Relaxed structures from a DFT study of these cases:
- an O vacancy near the interface of amorphous Al2O3 on amorphous In3GaZn2O8
- an O vacancy with added 2 H near the interface of amorphous Al2O3 on amorphous In3GaZn2O8

They can include metastable forms and reference structures, such as a clean host or a free molecule. Learned potentials proposed many of the starting structures, and made any amorphous part.

A periodic cell (Al52Ga10H2In30O157Zn20, charge +1, net moment 1 μB), relaxed in HSE06:
271
Lattice="11 0 0 0 11 0 0 0 26.1985" pbc="T T T"
O 7.552 9.483 0.238
O 0.352 10.072 0.197
In 8.242 3.545 0.409
In 2.59 3.756 0.65
O 5.53 7.184 0.573
Zn 6.965 0.246 0.814
Zn 3.63 0.347 0.779
O 9.259 5.189 1.002
Ga 5.742 5.309 1.027
O 6.014 3.211 1.133
In 3.474 7.476 1.087
O 1.327 7.721 1.134
In 9.396 9.109 1.072
O 3.875 5.231 1.402
In 0.116 6.021 1.42
Zn 0.061 2.442 1.612
O 9.192 2.276 1.709
O 3.278 9.677 1.736
O 3.308 2.051 1.913
Zn 1.342 9.727 1.945
O 1.057 3.994 2.274
O 5.856 0.156 2.417
O 9.457 7.51 2.394
O 0.864 0.811 2.555
O 8.853 10.531 2.553
O 6.536 5.677 2.726
Zn 8.472 5.752 2.697
In 5.36 2.153 2.766
O 3.927 7.268 3.144
Zn 4.112 5.182 3.401
Ga 10.323 0.115 3.478
Ga 2.344 1.55 3.462
Zn 8.876 2.729 3.539
O 0.559 6.518 3.61
O 0.236 9.458 3.614
In 4.256 9.451 3.573
O 7.162 1.976 3.95
O 9.435 4.518 4.005
Ga 10.192 7.754 4.101
In 7.244 10.717 4.133
O 4.712 3.517 4.184
O 6.136 8.947 4.165
O 3.499 0.344 4.28
In 0.632 4.45 4.311
Zn 2.312 7.111 4.271
In 6.406 6.918 4.54
O 10.043 1.494 4.612
O 2.648 5.28 4.814
O 1.763 2.585 4.878
O 8.521 7.151 4.982
O 2.936 8.7 5.216
Zn 1.177 9.497 5.351
In 6.304 2.896 5.608
O 8.787 10.19 5.579
O 6.832 5.005 5.655
O 10.813 8.127 5.889
Zn 4.295 0.513 6.029
O 6.31 0.505 5.984
In 8.933 5.026 6.025
In 3.119 3.872 6.159
O 0.072 4.851 6.299
O 5.195 7.001 6.269
In 9.122 1.063 6.459
Zn 1.162 1.577 6.498
O 4.508 2.392 6.606
O 8.119 2.974 6.744
In 8.824 8.428 6.796
O 1.231 10.648 6.845
Zn 0.341 6.589 7.048
In 3.85 8.258 7.106
Zn 5.853 5.503 7.275
O 10.616 1.866 7.556
O 9.308 6.462 7.624
O 4.28 10.312 7.637
O 2.103 2.859 7.732
O 1.745 7.773 7.87
O 4.157 4.729 8.044
O 7.157 8.814 7.996
In 6.394 10.807 7.997
Ga 0.883 9.475 8.181
O 8.295 0.615 8.384
In 3.997 2.587 8.667
In 7.753 2.796 8.829
O 10.136 9.214 8.809
O 6.797 4.858 8.921
O 5.901 1.743 8.987
In 0.349 3.033 9.036
Zn 8.62 5.626 9.227
O 4.3 7.988 9.224
O 9.444 3.874 9.671
Zn 2.278 7.511 9.804
In 6.52 8.138 9.84
O 1.76 9.715 9.805
In 3.854 10.151 9.793
O 3.16 1.178 10.027
In 4.817 5.307 9.961
In 9.225 0.08 10.137
Ga 10.104 8.095 10.334
O 5.955 10.143 10.251
O 1.734 3.77 10.417
O 8.475 7.198 10.434
O 10.757 1.419 10.451
O 0.503 6.963 10.596
Zn 1.363 0.406 10.701
O 4.552 3.371 10.748
O 7.938 1.72 10.886
Zn 5.973 1.938 11.008
O 3.173 6.268 11.114
O 5.967 6.552 11.2
Ga 2.885 2.636 11.39
O 9.818 9.533 11.546
In 9.334 2.933 11.758
In 1.307 5.381 11.769
O 3.63 9.535 11.94
Zn 7.82 6.385 12.173
O 2.002 1.31 12.337
H 3.726 4.515 12.338
In 4.44 7.535 12.307
Zn 5.531 10.378 12.291
O 10.852 4.035 12.466
O 7.939 4.479 12.613
O 5.369 1.217 12.692
O 3.034 4.053 12.826
O 6.137 8.671 12.813
Ga 9.895 8.928 13.31
O 9.989 1.527 13.443
O 8.61 7.587 13.552
Ga 0.81 1.442 13.691
O 0.622 8.402 13.717
In 2.468 9.5 13.665
O 1.009 5.679 13.961
O 3.362 7.568 14.011
Al 0.056 4.247 14.181
H 5.265 3.403 14.294
Al 7.904 4.196 14.324
Ga 5.97 1.654 14.352
O 7.608 2.492 14.637
Zn 3.794 4.084 14.605
In 7.101 8.714 14.601
O 1.34 10.962 14.625
O 1.074 2.931 14.755
O 9.392 9.918 14.839
O 6.527 10.758 14.83
Al 0.823 7.101 14.909
O 9.534 4.606 15.01
In 9.101 1.067 15.291
O 7.244 5.544 15.331
O 3.089 9.391 15.737
O 4.062 5.718 15.845
O 10.276 7.263 15.818
Al 3.653 7.627 15.837
O 5.646 7.66 15.917
Al 8.921 6.108 15.958
O 5.283 1.549 16.136
O 1.95 6.881 16.218
Al 9.811 8.943 16.299
Al 1.853 10.521 16.317
O 3.036 3.511 16.371
Al 5.761 5.834 16.379
Al 6.245 0.111 16.553
Al 1.227 2.646 16.563
O 8.124 8.306 16.579
O 10.396 2.135 16.655
Al 2.38 5.214 16.732
O 2.053 1.145 16.931
O 7.966 0.355 16.953
O 0.674 4.346 17.03
O 0.302 9.722 16.96
Al 4.559 2.859 17.094
O 5.737 4.179 17.241
Al 9.812 3.637 17.419
O 5.535 9.774 17.407
O 8.896 5.197 17.485
Al 6.559 8.212 17.489
O 8.071 2.916 17.847
O 6.627 6.388 17.95
O 3.867 7.725 17.858
Al 7.285 4.487 18.103
O 2.612 10.252 18.23
Al 4.099 9.377 18.346
Al 7.957 1.292 18.449
O 2.561 5.318 18.475
O 4.159 2.069 18.572
Al 0.849 9.639 18.703
Al 2.516 1.128 18.781
O 1.425 2.611 18.813
Al 2.72 6.977 18.976
O 6.439 0.639 19.111
Al 1.123 4.404 19.131
O 10.213 3.536 19.199
O 1.338 8.015 19.174
O 6.84 8.53 19.236
O 10.174 9.131 19.306
O 9.354 0.948 19.453
O 0.046 5.784 19.455
O 0.816 0.253 19.561
Al 10.903 1.9 19.585
Al 7.22 6.807 19.709
O 7.516 4.779 19.861
Al 10.671 7.467 19.926
Al 5.057 1.551 20.033
Al 9.444 5.075 19.984
O 8.932 6.837 20.036
O 4.534 9.365 20.129
Al 6.37 9.982 20.291
Al 9.491 10.387 20.293
O 3.325 0.87 20.468
O 3.437 6.803 20.571
O 1.838 4.349 20.925
O 5.928 6.399 20.869
O 5.933 2.846 20.988
O 7.965 10.24 21.049
O 0.462 1.94 21.299
Al 6.13 4.649 21.339
Al 4.836 7.775 21.312
O 5.584 0.373 21.373
Al 0.972 0.224 21.494
O 2.043 9.819 21.536
Al 3.774 10.442 21.512
O 9.847 4.661 21.647
O 0.142 7.446 21.637
Al 2.948 5.527 21.672
O 10.414 10.457 21.758
O 6.182 8.805 21.936
Al 1.377 3.135 22.12
O 4.361 4.585 22.213
Al 6.529 1.682 22.329
Al 1.68 8.185 22.397
Al 0.109 5.787 22.545
O 3.63 8.351 22.567
Al 7.545 9.611 22.647
O 8.178 2.325 22.707
O 7.177 4.882 22.833
O 1.892 6.348 22.819
O 2.759 2.451 23.029
Al 8.82 4.143 22.996
O 3.977 10.944 23.293
O 1.035 0.441 23.433
O 0.639 4.093 23.352
Al 10.432 10.022 23.445
O 7.006 0.106 23.54
Al 4.151 3.415 23.526
O 8.96 8.931 23.464
O 5.583 2.392 23.692
O 9.787 5.912 23.763
Al 2.659 0.891 23.891
O 0.723 8.829 23.86
O 4.988 6.484 24.008
Al 6.523 5.796 24.225
Al 4.121 7.943 24.203
Al 8.59 1.578 24.28
Al 5.407 10.831 24.344
Al 9.217 7.408 24.412
O 9.841 0.354 24.567
O 9.35 3.384 24.611
O 7.522 7.146 24.827
O 5.366 9.126 24.8
Al 0.079 3.854 24.983
O 4.015 3.4 25.303
O 2.794 8.062 25.334
Al 0.543 0.609 25.364
O 2.356 0.628 25.561
O 7.467 1.811 25.643
Al 5.688 2.587 25.59
O 6.577 4.651 25.572
Al 0.994 8.419 25.62
O 5.193 0.776 25.83
O 10.233 7.799 25.786
Al 6.519 8.238 25.811
O 0.458 2.33 25.855
O 1.029 4.946 25.981

A periodic cell (Al52Ga10H2In30O157Zn20), relaxed in HSE06:
271
Lattice="11 0 0 0 11 0 0 0 26.1985" pbc="T T T"
O 7.528 9.474 0.224
O 0.329 10.061 0.188
In 8.237 3.533 0.389
In 2.57 3.77 0.64
O 5.529 7.185 0.601
Zn 6.941 0.237 0.812
Zn 3.59 0.362 0.764
O 9.221 5.183 1.028
Ga 5.73 5.301 1.039
O 5.974 3.202 1.131
In 3.465 7.48 1.087
O 1.312 7.709 1.126
In 9.376 9.109 1.056
O 3.854 5.24 1.401
In 0.086 6.011 1.412
Zn 0.059 2.437 1.603
O 9.188 2.278 1.701
O 3.255 9.69 1.731
O 3.283 2.063 1.897
Zn 1.318 9.722 1.941
O 1.038 4.002 2.274
O 5.849 0.157 2.421
O 9.441 7.506 2.372
O 8.837 10.534 2.534
O 0.861 0.811 2.563
Zn 8.44 5.752 2.727
In 5.334 2.155 2.78
O 6.502 5.679 2.75
O 3.917 7.287 3.15
Zn 4.094 5.19 3.403
Ga 10.304 0.109 3.477
Ga 2.336 1.573 3.463
Zn 8.876 2.742 3.53
O 0.544 6.52 3.603
O 0.216 9.455 3.603
In 4.243 9.494 3.563
O 7.149 2.012 3.927
O 9.426 4.526 4.028
Ga 10.162 7.75 4.078
In 7.237 10.744 4.141
O 4.714 3.542 4.182
O 6.103 8.98 4.205
O 3.568 0.423 4.26
In 0.632 4.459 4.332
Zn 2.293 7.128 4.264
O 10.027 1.499 4.596
In 6.347 6.933 4.567
O 2.643 5.301 4.83
O 1.77 2.609 4.877
O 8.469 7.155 4.942
O 2.875 8.759 5.173
Zn 1.09 9.487 5.394
O 8.812 10.197 5.533
In 6.34 2.934 5.619
O 6.814 5.045 5.709
O 10.736 8.121 5.858
Zn 4.366 0.605 6.02
O 6.399 0.57 6.002
In 8.925 5.019 6.056
In 3.164 3.935 6.211
O 0.069 4.889 6.314
O 5.132 7.035 6.289
In 9.133 1.056 6.462
Zn 1.195 1.587 6.494
O 4.565 2.462 6.625
O 8.161 2.988 6.737
In 8.757 8.422 6.745
O 1.107 10.663 6.862
Zn 0.296 6.631 7.072
In 3.806 8.393 7.051
Zn 5.843 5.551 7.343
O 10.626 1.945 7.505
O 9.273 6.486 7.622
O 4.297 10.429 7.574
O 2.16 2.842 7.714
O 1.634 7.853 7.846
O 7.136 8.843 7.939
In 6.419 10.834 8.04
O 4.197 4.76 8.094
Ga 0.838 9.541 8.269
O 8.372 0.601 8.407
In 4.068 2.666 8.719
In 7.864 2.773 8.857
O 6.916 4.75 8.924
O 5.976 1.755 8.969
In 0.407 3.041 8.999
O 10.117 9.254 8.968
O 4.075 8.238 9.117
Zn 8.655 5.644 9.269
O 9.562 3.905 9.702
In 6.31 8.035 9.7
Zn 2.3 7.59 9.766
O 1.751 9.85 9.842
In 3.878 10.24 9.846
O 3.259 1.247 10.073
In 5.077 5.365 10.085
In 9.29 0.069 10.198
O 5.976 10.133 10.205
O 1.8 3.714 10.357
O 10.8 1.465 10.469
Ga 10.13 8.062 10.454
O 0.607 6.995 10.633
O 8.575 7.075 10.58
Zn 1.459 0.551 10.726
O 4.691 3.389 10.738
O 8.059 1.75 10.894
Zn 6.06 1.852 10.967
O 3.292 6.367 11.001
Ga 3.032 2.767 11.505
In 1.513 5.33 11.643
O 9.852 9.506 11.667
In 9.518 3.001 11.775
O 3.711 9.516 12.015
O 5.881 5.77 12.226
Zn 7.914 6.31 12.264
O 2.094 1.365 12.376
In 4.458 7.417 12.386
Zn 5.608 10.297 12.477
O 10.934 4.351 12.614
O 6.227 8.465 12.631
O 5.466 1.202 12.672
O 8.128 4.386 12.691
H 5.761 4.92 12.664
O 2.896 4.139 12.765
O 10.036 1.546 13.4
Ga 9.951 8.858 13.409
Ga 0.862 1.396 13.692
O 8.696 7.489 13.673
In 2.473 9.422 13.657
O 0.651 8.198 13.784
O 3.331 7.514 14.068
Ga 5.858 2.023 14.239
H 5.176 3.538 14.179
Al 0.154 4.252 14.341
Al 8.029 4.175 14.402
Zn 3.489 4.313 14.488
In 7.071 8.505 14.532
O 6.429 10.454 14.649
O 1.292 10.854 14.582
O 7.61 2.488 14.67
O 0.998 2.806 14.833
O 1.338 5.431 14.82
O 9.439 9.886 14.898
O 9.597 4.59 15.16
Al 0.894 7.095 15.153
In 9.123 1.047 15.251
O 7.262 5.507 15.364
O 3.159 9.424 15.721
O 4.018 5.726 15.848
Al 3.686 7.648 15.893
O 5.647 7.607 15.896
O 5.23 1.516 15.955
O 10.32 7.235 15.965
Al 8.883 6.169 16.086
Al 6.168 0.02 16.274
O 2.979 3.502 16.326
Al 1.857 10.479 16.285
Al 5.723 5.769 16.368
Al 9.801 8.912 16.367
O 2.01 7.09 16.494
Al 1.207 2.594 16.63
Al 2.24 5.232 16.608
O 8.138 8.142 16.602
O 10.352 2.051 16.711
O 7.847 0.333 16.817
O 2.066 1.091 16.899
Al 4.494 2.81 16.991
O 0.32 9.698 16.959
O 0.589 4.273 17.13
O 5.703 4.11 17.186
Al 9.773 3.603 17.408
O 5.553 9.786 17.358
Al 6.515 8.174 17.478
O 8.854 5.17 17.574
O 8.023 2.869 17.828
O 3.995 7.735 17.892
O 6.566 6.334 17.95
Al 7.229 4.43 18.105
O 2.621 10.215 18.234
Al 4.139 9.399 18.341
Al 7.906 1.215 18.354
O 2.523 5.288 18.387
O 4.179 1.987 18.485
Al 2.522 1.082 18.746
Al 0.857 9.596 18.691
O 1.405 2.546 18.765
Al 2.712 6.956 18.852
Al 1.1 4.373 19.059
O 6.452 0.591 19.162
O 10.163 3.475 19.206
O 1.334 7.986 19.19
O 6.812 8.505 19.221
O 10.148 9.082 19.252
O 9.323 0.864 19.36
O 0.799 0.202 19.547
Al 10.864 1.846 19.534
O 0.024 5.743 19.457
Al 7.188 6.775 19.69
O 7.455 4.742 19.865
Al 9.409 5.034 19.938
Al 10.652 7.426 19.903
Al 5.059 1.532 19.991
O 8.902 6.802 20.01
O 4.532 9.38 20.13
Al 6.367 9.977 20.282
Al 9.47 10.336 20.254
O 3.322 0.878 20.435
O 3.421 6.779 20.488
O 1.835 4.294 20.864
O 5.91 6.395 20.876
O 5.886 2.837 20.973
O 7.959 10.198 21.051
O 0.437 1.903 21.26
Al 6.101 4.641 21.323
Al 4.798 7.768 21.263
O 5.557 0.37 21.387
Al 0.949 0.193 21.46
O 2.056 9.816 21.539
Al 3.777 10.469 21.49
O 9.796 4.65 21.627
Al 2.919 5.507 21.587
O 0.095 7.445 21.624
O 10.402 10.41 21.722
O 6.143 8.796 21.94
Al 1.355 3.108 22.072
O 4.329 4.587 22.194
Al 6.483 1.686 22.311
Al 1.662 8.154 22.365
Al 0.067 5.767 22.505
O 3.6 8.266 22.554
Al 7.519 9.585 22.644
O 8.14 2.3 22.69
O 1.853 6.304 22.746
O 7.145 4.856 22.832
O 2.734 2.428 23.008
Al 8.785 4.105 22.972
O 0.607 4.056 23.311
O 3.952 10.917 23.289
O 0.998 0.418 23.416
Al 10.418 9.998 23.417
Al 4.115 3.416 23.508
O 8.941 8.911 23.457
O 6.995 0.089 23.552
O 5.553 2.392 23.686
O 9.781 5.894 23.759
O 0.71 8.803 23.844
Al 2.626 0.869 23.868
O 4.96 6.435 24.083
Al 6.509 5.77 24.23
Al 4.1 7.904 24.191
Al 8.528 1.523 24.259
Al 5.383 10.806 24.339
Al 9.205 7.389 24.401
O 9.809 0.326 24.545
O 9.317 3.363 24.591
O 7.508 7.129 24.818
O 5.342 9.099 24.788
Al 0.052 3.832 24.945
Al 0.508 0.596 25.341
O 3.985 3.398 25.291
O 2.778 8.047 25.331
O 2.322 0.616 25.54
O 7.437 1.795 25.643
Al 5.656 2.578 25.587
O 6.575 4.638 25.586
Al 0.977 8.404 25.609
O 5.163 0.762 25.82
O 0.422 2.314 25.837
O 10.216 7.785 25.779
Al 6.501 8.219 25.802
O 0.99 4.924 25.963

A periodic cell (Al52Ga10H2In30O157Zn20), relaxed in HSE06:
271
Lattice="11 0 0 0 11 0 0 0 26.1985" pbc="T T T"
O 7.529 9.472 0.23
O 0.326 10.059 0.193
In 8.239 3.529 0.383
In 2.564 3.771 0.642
O 5.531 7.176 0.602
Zn 6.945 0.236 0.819
Zn 3.587 0.363 0.768
O 9.217 5.18 1.028
Ga 5.728 5.291 1.043
O 5.966 3.203 1.137
In 3.469 7.478 1.096
O 1.318 7.71 1.136
In 9.382 9.115 1.057
O 3.85 5.24 1.404
In 0.081 6.016 1.408
Zn 0.057 2.432 1.608
O 9.185 2.276 1.697
O 3.257 9.692 1.735
O 3.282 2.067 1.895
Zn 1.32 9.727 1.945
O 1.036 3.997 2.276
O 5.85 0.157 2.425
O 9.445 7.505 2.365
O 8.837 10.541 2.529
O 0.861 0.806 2.568
Zn 8.439 5.755 2.726
In 5.327 2.154 2.787
O 6.501 5.677 2.752
O 3.933 7.289 3.155
Zn 4.096 5.193 3.404
Ga 10.298 0.107 3.489
Ga 2.335 1.577 3.458
Zn 8.877 2.752 3.521
O 0.553 6.52 3.598
O 0.215 9.455 3.601
In 4.251 9.505 3.561
O 7.149 2.025 3.92
O 9.43 4.532 4.027
Ga 10.171 7.749 4.067
In 7.242 10.753 4.134
O 4.712 3.548 4.189
O 6.108 8.988 4.214
O 3.587 0.442 4.251
In 0.636 4.463 4.332
Zn 2.301 7.133 4.261
O 10.031 1.516 4.588
In 6.343 6.938 4.561
O 2.645 5.307 4.831
O 1.778 2.614 4.871
O 8.472 7.158 4.925
O 2.876 8.771 5.159
Zn 1.09 9.489 5.394
O 8.837 10.211 5.502
In 6.352 2.95 5.614
O 6.819 5.059 5.708
O 10.742 8.119 5.848
Zn 4.379 0.626 6.011
O 6.421 0.586 5.996
In 8.933 5.027 6.054
In 3.177 3.932 6.198
O 0.076 4.896 6.315
O 5.122 7.035 6.28
In 9.13 1.071 6.449
Zn 1.206 1.586 6.48
O 4.587 2.476 6.633
O 8.168 3.007 6.738
In 8.764 8.427 6.708
O 1.124 10.668 6.858
In 3.816 8.415 7.035
Zn 0.306 6.639 7.069
Zn 5.843 5.561 7.338
O 10.635 1.944 7.484
O 4.302 10.444 7.55
O 9.284 6.499 7.614
O 2.173 2.839 7.699
O 1.641 7.874 7.836
O 7.149 8.845 7.887
In 6.43 10.847 8.027
O 4.205 4.77 8.107
Ga 0.86 9.565 8.278
O 8.381 0.616 8.392
In 4.069 2.68 8.728
In 7.864 2.784 8.858
O 6.922 4.772 8.928
O 5.982 1.778 8.975
In 0.414 3.035 8.976
O 10.137 9.289 8.979
O 4.095 8.261 9.104
Zn 8.672 5.652 9.258
O 9.574 3.908 9.688
Zn 2.322 7.619 9.74
In 6.339 8.06 9.659
In 3.917 10.265 9.836
O 1.785 9.862 9.852
O 3.288 1.25 10.076
In 5.091 5.365 10.083
O 6.005 10.15 10.118
In 9.307 0.077 10.182
O 1.831 3.708 10.316
Ga 10.138 8.085 10.448
O 10.822 1.466 10.453
O 0.617 7.02 10.596
O 8.592 7.089 10.565
Zn 1.497 0.582 10.729
O 4.7 3.401 10.761
O 8.073 1.738 10.884
Zn 6.063 1.805 10.97
O 3.311 6.401 10.978
Ga 3.055 2.82 11.538
In 1.48 5.341 11.537
O 9.893 9.508 11.68
In 9.532 2.984 11.764
O 3.726 9.546 12.074
O 5.909 5.798 12.213
Zn 7.947 6.314 12.247
In 4.539 7.511 12.266
O 2.112 1.426 12.375
O 10.949 4.343 12.572
O 6.276 8.535 12.641
O 5.477 1.259 12.708
O 2.851 4.236 12.746
O 8.136 4.387 12.65
H 5.8 4.951 12.665
Zn 5.579 10.359 12.743
O 10.056 1.54 13.388
Ga 9.958 8.864 13.418
Ga 0.888 1.397 13.699
O 8.721 7.478 13.673
In 2.439 9.326 13.651
O 0.648 8.153 13.844
O 3.435 7.355 14.03
H 5.284 3.706 14.104
Ga 5.825 2.207 14.228
Zn 3.355 5.267 14.16
Al 0.182 4.239 14.295
Al 8.033 4.181 14.36
In 7.093 8.469 14.563
O 1.31 10.83 14.55
O 7.633 2.504 14.667
O 6.365 10.394 14.666
O 0.978 2.8 14.845
O 1.327 5.45 14.82
O 9.445 9.898 14.893
O 9.617 4.625 15.081
In 9.127 1.071 15.245
Al 0.826 7.081 15.251
O 7.277 5.511 15.353
O 3.116 9.348 15.672
O 5.217 1.56 15.911
O 4.019 5.722 15.928
O 5.637 7.592 15.917
O 10.26 7.238 16.035
Al 3.699 7.629 15.959
Al 8.921 6.064 16.059
Al 6.13 0.051 16.255
Al 1.844 10.456 16.265
Al 5.751 5.758 16.389
Al 9.753 8.941 16.391
O 2.913 3.48 16.461
O 2.011 7.048 16.518
Al 1.236 2.602 16.639
O 8.083 8.275 16.613
O 10.347 2.036 16.727
Al 2.263 5.161 16.666
O 7.816 0.349 16.793
O 2.035 1.058 16.898
Al 4.459 2.823 16.977
O 0.312 9.677 16.95
O 5.708 4.104 17.199
O 0.557 4.27 17.162
O 5.513 9.811 17.355
Al 9.777 3.554 17.471
Al 6.5 8.204 17.486
O 8.847 5.115 17.558
O 8.021 2.839 17.877
O 3.986 7.741 17.916
O 6.587 6.341 17.953
Al 7.228 4.397 18.125
O 2.614 10.191 18.218
Al 7.9 1.178 18.358
O 2.51 5.285 18.44
Al 4.14 9.404 18.381
O 4.196 1.943 18.465
Al 2.524 1.069 18.733
Al 0.849 9.584 18.685
O 1.399 2.525 18.787
Al 2.704 6.953 18.88
Al 1.087 4.356 19.085
O 6.458 0.56 19.185
O 1.323 7.978 19.2
O 6.789 8.508 19.233
O 10.137 9.066 19.247
O 10.16 3.453 19.254
O 9.325 0.833 19.36
O 0.005 5.728 19.475
O 0.799 0.176 19.558
Al 10.867 1.817 19.55
Al 7.18 6.774 19.688
O 7.455 4.734 19.877
Al 10.644 7.414 19.914
Al 5.058 1.515 19.985
Al 9.399 5.025 19.973
O 8.891 6.796 20.021
O 4.528 9.373 20.159
Al 6.367 9.97 20.308
Al 9.468 10.313 20.264
O 3.326 0.86 20.428
O 3.414 6.78 20.512
O 1.823 4.283 20.884
O 5.905 6.389 20.878
O 5.878 2.831 20.968
O 7.962 10.182 21.072
O 0.435 1.879 21.276
Al 6.094 4.636 21.328
Al 4.796 7.759 21.287
O 5.555 0.366 21.406
Al 0.948 0.172 21.467
Al 3.775 10.466 21.505
Al 2.912 5.496 21.6
O 0.097 7.431 21.633
O 2.06 9.806 21.555
O 9.787 4.643 21.654
O 10.404 10.385 21.73
O 6.144 8.787 21.961
Al 1.348 3.089 22.086
O 4.325 4.577 22.2
Al 6.472 1.691 22.307
Al 1.664 8.141 22.379
Al 0.068 5.755 22.526
O 3.598 8.261 22.572
O 8.131 2.285 22.695
Al 7.524 9.571 22.665
O 7.14 4.845 22.837
O 1.853 6.294 22.765
O 2.732 2.411 23.013
Al 8.772 4.078 22.983
O 0.608 4.042 23.323
O 3.951 10.909 23.303
O 0.991 0.401 23.431
Al 10.424 9.987 23.429
Al 4.108 3.405 23.514
O 8.947 8.899 23.474
O 7.007 0.081 23.574
O 5.549 2.385 23.69
O 9.797 5.887 23.788
Al 2.62 0.855 23.88
O 0.712 8.789 23.855
O 4.964 6.432 24.081
Al 6.511 5.764 24.235
Al 4.104 7.901 24.205
Al 8.496 1.481 24.259
Al 9.212 7.379 24.419
Al 5.384 10.803 24.35
O 9.801 0.314 24.553
O 9.307 3.355 24.598
O 7.511 7.12 24.828
O 5.348 9.096 24.798
Al 0.039 3.833 24.953
Al 0.499 0.596 25.349
O 3.98 3.395 25.294
O 2.783 8.045 25.342
O 2.314 0.615 25.551
Al 5.651 2.579 25.595
O 6.57 4.627 25.586
Al 0.982 8.4 25.619
O 7.429 1.788 25.653
O 5.158 0.761 25.826
O 0.414 2.313 25.843
O 10.222 7.778 25.795
Al 6.506 8.213 25.81
O 0.985 4.925 25.967
